Relaxed structures: P6/mmm NbAu2(10-10) on P-3m1 Pr2O2S(01-11)

7 cells of NbAu2(10-10) on 3 of Pr2O2S(01-11), with [2-423] along [10-1-1]; the film is strained by +3.5% and +0.1% in the plane and −1.1% along its normal. The learned potential PET-MAD placed the film on the substrate, for up to three pairs of terminations. DFT then relaxed up to 6 Å on each side of the interface, with the rest of the substrate held and the rest of the film rigid, and the same atoms of each slab alone.

The interface (42 Au, 21 Nb, 36 O, 36 Pr and 18 S atoms), relaxed in r2SCAN+rVV10:
153
Lattice="5.9954 7.6879 0 -5.9954 7.6879 0 0 0 43.2" pbc="T T F"
O -0.003 3.482 6.9
O -2.002 11.17 6.9
O 1.995 11.17 6.9
S -0.002 0.071 7.505
S -2.001 7.759 7.505
S 1.996 7.759 7.505
Pr -4.002 10.082 7.463
Pr -0.005 10.082 7.463
Pr 3.992 10.082 7.463
Pr -3.999 5.55 7.882
Pr -0.002 5.55 7.882
Pr 3.994 5.55 7.882
O -1.999 4.513 8.649
O 1.998 4.513 8.649
O -0.001 12.2 8.649
O -3.999 9.573 9.817
O -0.002 9.573 9.817
O 3.995 9.573 9.817
Pr -0.003 0.79 10.565
Pr -2.001 8.478 10.565
Pr 1.996 8.478 10.565
S -3.999 6.246 10.76
S -0.002 6.246 10.76
S 3.995 6.246 10.76
Pr -1.999 4.01 10.956
Pr 1.997 4.01 10.956
Pr -0.001 11.698 10.956
O 0 2.922 11.701
O -1.998 10.61 11.701
O 1.998 10.61 11.701
O 0 0.299 12.963
O -1.998 7.987 12.963
O 1.998 7.987 12.963
Pr -3.997 6.911 13.713
Pr 0 6.911 13.713
Pr 3.997 6.911 13.713
S -1.998 4.675 13.878
S 1.998 4.675 13.878
S 0 12.363 13.878
Pr 0 2.439 14.042
Pr -1.999 10.127 14.042
Pr 1.999 10.127 14.042
O -3.997 9.052 14.792
O 0 9.052 14.792
O 3.997 9.052 14.792
O -3.997 6.429 16.054
O 0 6.429 16.054
O 3.997 6.429 16.054
Pr -1.998 5.353 16.804
Pr 1.998 5.353 16.804
Pr 0 13.041 16.804
S 0 3.117 16.968
S -1.999 10.805 16.968
S 1.998 10.805 16.968
Pr -3.997 8.569 17.133
Pr 0 8.569 17.133
Pr 3.997 8.569 17.133
O -1.999 7.493 17.883
O 1.998 7.493 17.883
O 0 15.181 17.883
O -0.032 12.568 19.138
O -2.004 4.865 19.153
O 2.031 4.89 19.152
Pr 0.029 3.794 19.904
Pr -2.026 11.493 19.938
Pr 1.995 11.48 19.867
S -0.012 9.244 20.009
S -4.02 9.228 20.139
S 4.04 9.262 20.113
Pr -2.044 7.008 20.23
Pr 2.058 7.052 20.228
Pr -0.018 14.702 20.205
O 0.026 6.004 20.838
O -4.063 5.937 20.949
O 4.027 5.954 21.065
O 2 10.939 22.152
O -2.13 10.997 22.241
O 0.119 3.364 22.278
Pr -0.015 9.746 22.822
Pr 0.065 5.607 23.141
Pr 4.022 10.142 23.084
S -2.045 7.616 23.228
Pr -3.964 9.94 23.221
Pr -4.138 5.328 23.272
S 2.105 7.824 23.325
Pr 4.014 5.394 23.455
S -5.975 7.674 23.732
O -2.013 4.731 23.877
O -0.066 11.771 23.989
O 1.893 4.478 24.38
Nb -1.975 6.019 25.661
Nb 2.207 9.097 25.752
Nb -0.3 10.82 25.774
Nb 4.801 8.265 25.946
Nb -4.61 7.22 25.966
Nb 0.594 4.911 26.095
Nb -2.924 11.593 26.106
Au -2.402 8.875 26.723
Au 0.97 2.202 26.843
Au -1.635 3.279 26.777
Au 0.074 7.672 26.818
Au 1.873 12.173 26.831
Au 2.679 6.618 26.951
Au -0.733 13.273 26.955
Au -3.287 6.704 28.346
Au 0.985 9.923 28.304
Au -0.828 5.497 28.371
Au -5.877 7.764 28.407
Au 3.526 8.846 28.378
Au -1.563 10.99 28.399
Au 1.802 4.415 28.466
Nb -0.327 2.773 29.627
Nb -2.903 3.892 29.634
Nb 1.373 7.195 29.627
Nb -1.147 8.267 29.611
Nb -3.736 9.386 29.636
Nb 0.561 12.669 29.63
Nb 3.973 6.088 29.661
Au 1.829 4.435 31.042
Au -0.741 5.534 31.042
Au -3.31 6.632 31.042
Au -5.88 7.73 31.042
Au 3.542 8.828 31.042
Au 0.972 9.927 31.042
Au -1.597 11.025 31.042
Au 0.97 2.241 32.282
Au -1.6 3.339 32.282
Au 2.683 6.634 32.282
Au 0.113 7.732 32.282
Au -2.456 8.831 32.282
Au 1.826 12.125 32.282
Au -0.743 13.224 32.282
Nb 0.553 4.989 33.673
Nb -2.016 6.087 33.673
Nb -4.585 7.186 33.673
Nb 4.836 8.284 33.673
Nb 2.267 9.382 33.673
Nb -0.303 10.48 33.673
Nb -2.872 11.579 33.673
Au 0.984 2.233 34.941
Au -1.585 3.332 34.941
Au 2.697 6.626 34.941
Au 0.128 7.725 34.941
Au -2.442 8.823 34.941
Au 1.841 12.118 34.941
Au -0.729 13.216 34.941
Au 1.826 4.436 36.257
Au -0.744 5.534 36.257
Au -3.313 6.632 36.257
Au -5.883 7.73 36.257
Au 3.539 8.829 36.257
Au 0.969 9.927 36.257
Au -1.6 11.025 36.257

The strained slab of P6/mmm NbAu2(10-10) alone (42 Au and 21 Nb atoms), relaxed in r2SCAN+rVV10:
63
Lattice="5.9954 7.6879 0 -5.9954 7.6879 0 0 0 24" pbc="T T F"
Nb 0.54 4.98 6.844
Nb -2.031 6.079 6.845
Nb -4.6 7.177 6.844
Nb 4.823 8.275 6.845
Nb 2.25 9.375 6.844
Nb -0.315 10.471 6.844
Nb -2.888 11.571 6.845
Au 0.968 2.235 7.688
Au -1.602 3.333 7.686
Au 2.681 6.628 7.687
Au 0.111 7.726 7.687
Au -2.458 8.825 7.686
Au 1.824 12.12 7.688
Au -0.746 13.217 7.688
Au 1.823 4.432 9.251
Au -0.747 5.53 9.251
Au -3.316 6.629 9.251
Au -5.886 7.726 9.251
Au 3.536 8.825 9.251
Au 0.966 9.923 9.251
Au -1.603 11.021 9.251
Nb -0.319 2.784 10.499
Nb -2.89 3.884 10.5
Nb 3.962 6.08 10.5
Nb 1.393 7.178 10.499
Nb -1.176 8.276 10.5
Nb -3.747 9.375 10.499
Nb 0.537 12.669 10.499
Au 1.819 4.433 11.906
Au -0.75 5.531 11.906
Au -3.32 6.629 11.906
Au -5.889 7.727 11.906
Au 3.532 8.825 11.906
Au 0.963 9.924 11.906
Au -1.606 11.022 11.906
Au 0.96 2.238 13.146
Au -1.609 3.336 13.146
Au 2.673 6.631 13.146
Au 0.104 7.729 13.146
Au -2.466 8.828 13.146
Au 1.817 12.123 13.146
Au -0.753 13.221 13.146
Nb 0.544 4.986 14.537
Nb -2.025 6.084 14.537
Nb -4.595 7.183 14.537
Nb 4.827 8.281 14.537
Nb 2.257 9.379 14.537
Nb -0.312 10.477 14.537
Nb -2.882 11.576 14.537
Au 0.975 2.23 15.805
Au -1.595 3.329 15.805
Au 2.688 6.623 15.805
Au 0.118 7.722 15.805
Au -2.451 8.82 15.805
Au 1.831 12.115 15.805
Au -0.738 13.213 15.805
Au 1.816 4.433 17.121
Au -0.753 5.531 17.121
Au -3.323 6.629 17.121
Au -5.892 7.727 17.121
Au 3.529 8.826 17.121
Au 0.96 9.924 17.121
Au -1.61 11.022 17.121

The interface (42 Au, 21 Nb, 36 O, 36 Pr and 18 S atoms), relaxed in r2SCAN+rVV10:
153
Lattice="5.9954 7.6879 0 -5.9954 7.6879 0 0 0 43.2" pbc="T T F"
O -0.003 3.482 7.051
O -2.002 11.17 7.051
O 1.995 11.17 7.051
Pr -4.002 10.082 7.614
Pr -0.005 10.082 7.614
Pr 3.992 10.082 7.614
S -0.002 0.071 7.657
S -2.001 7.759 7.657
S 1.996 7.759 7.657
Pr -3.999 5.55 8.033
Pr -0.002 5.55 8.033
Pr 3.994 5.55 8.033
O -1.999 4.513 8.801
O 1.998 4.513 8.801
O -0.001 12.2 8.801
O -3.999 9.573 9.969
O -0.002 9.573 9.969
O 3.995 9.573 9.969
Pr -0.003 0.79 10.716
Pr -2.001 8.478 10.716
Pr 1.996 8.478 10.716
S -3.999 6.246 10.912
S -0.002 6.246 10.912
S 3.995 6.246 10.912
Pr -1.999 4.01 11.108
Pr 1.997 4.01 11.108
Pr -0.001 11.698 11.108
O 0 2.922 11.853
O -1.998 10.61 11.853
O 1.998 10.61 11.853
O 0 0.299 13.115
O -1.998 7.987 13.115
O 1.998 7.987 13.115
Pr -3.997 6.911 13.864
Pr 0 6.911 13.864
Pr 3.997 6.911 13.864
S -1.998 4.675 14.029
S 1.998 4.675 14.029
S 0 12.363 14.029
Pr 0 2.439 14.194
Pr -1.999 10.127 14.194
Pr 1.999 10.127 14.194
O -3.997 9.052 14.944
O 0 9.052 14.944
O 3.997 9.052 14.944
O -3.997 6.429 16.206
O 0 6.429 16.206
O 3.997 6.429 16.206
Pr -1.998 5.353 16.955
Pr 1.998 5.353 16.955
Pr 0 13.041 16.955
S 0 3.117 17.12
S -1.999 10.805 17.12
S 1.998 10.805 17.12
Pr -3.997 8.569 17.285
Pr 0 8.569 17.285
Pr 3.997 8.569 17.285
O -1.999 7.493 18.034
O 1.998 7.493 18.034
O 0 15.181 18.034
O -1.987 4.874 19.295
O 2.002 4.882 19.292
O -0.013 12.559 19.295
Pr 0.001 3.792 20.041
Pr -2.011 11.482 20.045
Pr 2.014 11.473 20.021
S -4.016 9.236 20.222
S 4.008 9.233 20.242
S 0.012 9.252 20.211
Pr -1.996 7.023 20.39
Pr 2.02 7.016 20.382
Pr -0.02 14.682 20.389
O -4.003 5.938 21.084
O 0.024 5.958 21.115
O 3.981 5.929 21.16
O -0.016 3.274 22.333
O -2.053 10.94 22.327
O 2.075 10.946 22.314
Pr -4.009 9.882 23.107
Pr -0.009 9.947 23.059
Pr 4.025 9.95 23.192
S -2 7.728 23.327
Pr -4.009 5.411 23.375
Pr 0.019 5.486 23.421
S 5.976 7.675 23.423
Pr 3.997 5.382 23.506
S 2.032 7.756 23.486
O 0.009 12.064 23.853
O 1.954 4.339 23.99
O -1.964 4.433 24.025
Au 3.006 7.988 25.967
Au -0.309 14.782 25.959
Au 1.411 3.756 26.109
Au 0.485 9.097 26.128
Au -2.066 10.185 26.114
Au -1.316 4.698 26.184
Au -3.755 6.023 26.324
Au -0.851 2.037 26.919
Au 3.588 5.345 26.998
Au 0.082 11.922 27.019
Au 0.944 6.364 27.085
Au -4.252 8.709 27.081
Au 2.581 10.763 27.108
Au -1.577 7.488 27.18
Nb 4.3 7.558 28.488
Nb 0.035 4.186 28.563
Nb 1.781 8.585 28.625
Nb -0.743 9.731 28.574
Nb -3.376 10.866 28.582
Nb 0.816 14.153 28.579
Nb -2.485 5.27 28.665
Au 0.475 1.484 29.69
Au 2.2 5.867 29.705
Au -0.367 6.963 29.738
Au -2.952 8.074 29.688
Au 3.912 10.25 29.712
Au 1.338 11.37 29.713
Au -1.238 12.47 29.701
Au 1.337 3.676 31.083
Au -1.233 4.774 31.083
Au -3.802 5.873 31.083
Au 3.05 8.069 31.083
Au 0.48 9.167 31.083
Au -2.089 10.266 31.083
Au -0.376 14.659 31.083
Nb -0.792 2.025 32.438
Nb 3.49 5.32 32.438
Nb 0.921 6.418 32.438
Nb -1.649 7.516 32.438
Nb -4.218 8.615 32.438
Nb 2.634 10.811 32.438
Nb 0.064 11.909 32.438
Au 1.351 3.675 33.721
Au -1.218 4.773 33.721
Au -3.788 5.871 33.721
Au 3.064 8.068 33.721
Au 0.495 9.166 33.721
Au -2.075 10.264 33.721
Au -0.362 14.657 33.721
Au 0.492 1.482 35.347
Au 2.205 5.875 35.347
Au -0.364 6.974 35.347
Au -2.934 8.072 35.347
Au 3.918 10.268 35.347
Au 1.349 11.367 35.347
Au -1.221 12.465 35.347
Nb 0.068 4.225 36.1
Nb -2.501 5.324 36.1
Nb 4.351 7.52 36.1
Nb 1.781 8.618 36.1
Nb -0.788 9.717 36.1
Nb -3.358 10.815 36.1
Nb 0.925 14.11 36.1

The strained slab of P6/mmm NbAu2(10-10) alone (42 Au and 21 Nb atoms), relaxed in r2SCAN+rVV10:
63
Lattice="5.9954 7.6879 0 -5.9954 7.6879 0 0 0 23.04" pbc="T T F"
Au 1.34 3.663 6.567
Au -1.229 4.761 6.567
Au -3.799 5.859 6.567
Au 3.053 8.056 6.566
Au 0.483 9.154 6.567
Au -2.086 10.252 6.567
Au -0.373 14.645 6.567
Au -0.809 2.021 7.479
Au 3.473 5.315 7.479
Au 0.904 6.414 7.479
Au -1.666 7.512 7.479
Au -4.235 8.61 7.479
Au 2.617 10.807 7.478
Au 0.048 11.905 7.479
Nb 0.066 4.211 9.009
Nb -2.503 5.309 9.009
Nb 4.35 7.505 9.009
Nb 1.779 8.604 9.009
Nb -0.79 9.702 9.01
Nb -3.359 10.8 9.009
Nb 0.924 14.095 9.01
Au 0.498 1.462 10.12
Au 2.211 5.855 10.12
Au -0.358 6.954 10.12
Au -2.928 8.052 10.12
Au 3.924 10.248 10.12
Au 1.355 11.347 10.12
Au -1.215 12.445 10.12
Au 1.349 3.661 11.497
Au -1.221 4.76 11.497
Au -3.79 5.858 11.497
Au 3.062 8.055 11.497
Au 0.492 9.153 11.497
Au -2.077 10.251 11.497
Au -0.364 14.644 11.497
Nb -0.78 2.01 12.852
Nb 3.502 5.305 12.852
Nb 0.933 6.403 12.852
Nb -1.637 7.502 12.852
Nb -4.206 8.6 12.852
Nb 2.646 10.797 12.852
Nb 0.076 11.895 12.852
Au 1.363 3.66 14.136
Au -1.206 4.758 14.136
Au -3.776 5.857 14.136
Au 3.076 8.053 14.136
Au 0.507 9.151 14.136
Au -2.063 10.25 14.136
Au -0.35 14.643 14.136
Au 0.504 1.468 15.761
Au 2.217 5.861 15.761
Au -0.352 6.959 15.761
Au -2.921 8.057 15.761
Au 3.93 10.254 15.761
Au 1.361 11.352 15.761
Au -1.209 12.45 15.761
Nb 0.08 4.211 16.515
Nb -2.489 5.309 16.515
Nb 4.363 7.506 16.515
Nb 1.793 8.604 16.515
Nb -0.776 9.702 16.515
Nb -3.345 10.8 16.515
Nb 0.937 14.095 16.515

The interface (42 Au, 21 Nb, 36 O, 36 Pr and 18 S atoms), relaxed in r2SCAN+rVV10:
153
Lattice="5.9954 7.6879 0 -5.9954 7.6879 0 0 0 43.2" pbc="T T F"
O -0.003 3.482 6.694
O -2.002 11.17 6.694
O 1.995 11.17 6.694
S -0.002 0.071 7.3
S -2.001 7.759 7.3
S 1.996 7.759 7.3
Pr -4.002 10.082 7.257
Pr -0.005 10.082 7.257
Pr 3.992 10.082 7.257
Pr -3.999 5.55 7.676
Pr -0.002 5.55 7.676
Pr 3.994 5.55 7.676
O -1.999 4.513 8.444
O 1.998 4.513 8.444
O -0.001 12.2 8.444
O -3.999 9.573 9.612
O -0.002 9.573 9.612
O 3.995 9.573 9.612
Pr -0.003 0.79 10.359
Pr -2.001 8.478 10.359
Pr 1.996 8.478 10.359
S -3.999 6.246 10.555
S -0.002 6.246 10.555
S 3.995 6.246 10.555
Pr -1.999 4.01 10.751
Pr 1.997 4.01 10.751
Pr -0.001 11.698 10.751
O 0 2.922 11.496
O -1.998 10.61 11.496
O 1.998 10.61 11.496
O 0 0.299 12.758
O -1.998 7.987 12.758
O 1.998 7.987 12.758
Pr -3.997 6.911 13.508
Pr 0 6.911 13.508
Pr 3.997 6.911 13.508
S -1.998 4.675 13.672
S 1.998 4.675 13.672
S 0 12.363 13.672
Pr 0 2.439 13.837
Pr -1.999 10.127 13.837
Pr 1.999 10.127 13.837
O -3.997 9.052 14.587
O 0 9.052 14.587
O 3.997 9.052 14.587
O -3.997 6.429 15.849
O 0 6.429 15.849
O 3.997 6.429 15.849
Pr -1.998 5.353 16.598
Pr 1.998 5.353 16.598
Pr 0 13.041 16.598
S 0 3.117 16.763
S -1.999 10.805 16.763
S 1.998 10.805 16.763
Pr -3.997 8.569 16.928
Pr 0 8.569 16.928
Pr 3.997 8.569 16.928
O -1.999 7.493 17.677
O 1.998 7.493 17.677
O 0 15.181 17.677
O -1.992 4.883 18.93
O 1.977 4.871 18.934
O 0.009 12.554 18.942
Pr -0.021 3.787 19.69
Pr -1.991 11.475 19.668
Pr 2.009 11.479 19.685
S 0.016 9.236 19.89
S 3.966 9.229 19.876
S -3.988 9.255 19.856
Pr -1.981 7.022 20.016
Pr 1.975 6.992 20.018
Pr -0.003 14.709 20.029
O 3.969 5.94 20.724
O -3.96 5.954 20.749
O -0.021 5.934 20.791
O -0.1 3.264 21.985
O -1.917 10.951 21.963
O 2.025 10.994 21.999
Pr -4.014 9.955 22.729
Pr 3.992 9.892 22.827
Pr 0.037 9.963 22.812
S -0.005 0.006 22.876
Pr 3.986 5.425 23.022
Pr -0.023 5.374 23.127
Pr -3.98 5.505 23.055
S -1.969 7.728 23.139
S 1.945 7.688 23.172
O 1.995 4.41 23.457
O 0.028 12.127 23.698
O -2.054 4.396 23.841
Au -1.179 8.66 25.446
Au 1.22 7.07 25.583
Au 2.865 11.119 25.611
Au -0.458 2.524 25.709
Au -3.839 9.387 25.771
Au 0.407 12.673 25.762
Au 3.822 6.136 25.957
Nb 1.595 4.355 26.931
Nb -5.926 7.697 27.017
Nb -0.706 5.412 27.065
Nb -3.619 6.607 27.146
Nb 3.411 8.838 27.124
Nb 0.815 9.885 27.083
Nb -1.728 10.902 27.096
Au -1.323 8.167 28.2
Au -3.006 3.869 28.325
Au 1.274 7.163 28.276
Au -0.428 2.795 28.412
Au 0.373 12.566 28.391
Au -3.885 9.264 28.453
Au 3.816 6.03 28.563
Au 0.439 4.997 29.675
Au -2.156 6.048 29.673
Au -4.774 7.073 29.703
Au 4.699 8.288 29.685
Au 2.11 9.333 29.673
Au -0.484 10.347 29.669
Au -3.044 11.47 29.685
Nb 0.824 2.181 31.023
Nb -1.745 3.279 31.023
Nb 2.537 6.574 31.023
Nb -0.032 7.672 31.023
Nb -2.602 8.771 31.023
Nb 1.681 12.065 31.023
Nb -0.888 13.164 31.023
Au 2.966 3.829 32.356
Au 0.396 4.927 32.356
Au -2.173 6.025 32.356
Au -4.743 7.123 32.356
Au 4.679 8.222 32.356
Au 2.109 9.32 32.356
Au -0.46 10.418 32.356
Au -0.462 2.73 33.626
Au 3.821 6.025 33.626
Au 1.252 7.123 33.626
Au -1.318 8.221 33.626
Au -3.887 9.32 33.626
Au 2.964 11.516 33.626
Au 0.395 12.614 33.626
Nb 1.684 4.372 34.967
Nb -0.886 5.471 34.967
Nb -3.455 6.569 34.967
Nb 5.966 7.667 34.967
Nb 3.396 8.766 34.967
Nb 0.827 9.864 34.967
Nb -1.742 10.962 34.967
Au -0.462 2.723 36.317
Au 3.82 6.018 36.317
Au 1.251 7.116 36.317
Au -1.318 8.215 36.317
Au -3.888 9.313 36.317
Au 2.964 11.509 36.317
Au 0.394 12.608 36.317

The strained slab of P6/mmm NbAu2(10-10) alone (42 Au and 21 Nb atoms), relaxed in r2SCAN+rVV10:
63
Lattice="5.9954 7.6879 0 -5.9954 7.6879 0 0 0 24" pbc="T T F"
Au -0.509 2.634 6.689
Au 3.771 5.925 6.689
Au 1.208 7.04 6.689
Au -1.37 8.117 6.688
Au -3.938 9.218 6.688
Au 2.919 11.426 6.689
Au 0.339 12.498 6.688
Nb 1.624 4.313 8.062
Nb -0.949 5.409 8.058
Nb -3.513 6.508 8.06
Nb 5.901 7.611 8.063
Nb 3.337 8.704 8.06
Nb 0.768 9.802 8.058
Nb -1.805 10.902 8.061
Au -0.525 2.676 9.375
Au 3.758 5.972 9.375
Au 1.188 7.068 9.375
Au -1.381 8.169 9.375
Au -3.95 9.267 9.374
Au 2.901 11.462 9.376
Au 0.332 12.564 9.373
Au 2.911 3.772 10.668
Au 0.34 4.869 10.668
Au -2.228 5.969 10.667
Au -4.798 7.067 10.668
Au 4.623 8.165 10.668
Au 2.053 9.262 10.667
Au -0.515 10.363 10.667
Nb 0.764 2.128 12.005
Nb -1.806 3.227 12.005
Nb 2.477 6.521 12.005
Nb -0.093 7.62 12.005
Nb -2.662 8.718 12.005
Nb 1.62 12.013 12.005
Nb -0.949 13.111 12.005
Au 2.905 3.776 13.338
Au 0.335 4.874 13.338
Au -2.234 5.973 13.338
Au -4.803 7.071 13.338
Au 4.618 8.169 13.338
Au 2.049 9.268 13.338
Au -0.521 10.366 13.338
Au -0.522 2.678 14.608
Au 3.76 5.973 14.608
Au 1.191 7.071 14.608
Au -1.379 8.169 14.608
Au -3.948 9.267 14.608
Au 2.904 11.464 14.608
Au 0.334 12.562 14.608
Nb 1.623 4.32 15.949
Nb -0.947 5.418 15.949
Nb -3.516 6.517 15.949
Nb 5.905 7.615 15.949
Nb 3.336 8.713 15.949
Nb 0.766 9.812 15.949
Nb -1.803 10.91 15.949
Au -0.523 2.671 17.299
Au 3.76 5.966 17.299
Au 1.19 7.064 17.299
Au -1.379 8.162 17.299
Au -3.949 9.261 17.299
Au 2.903 11.457 17.299
Au 0.334 12.555 17.299
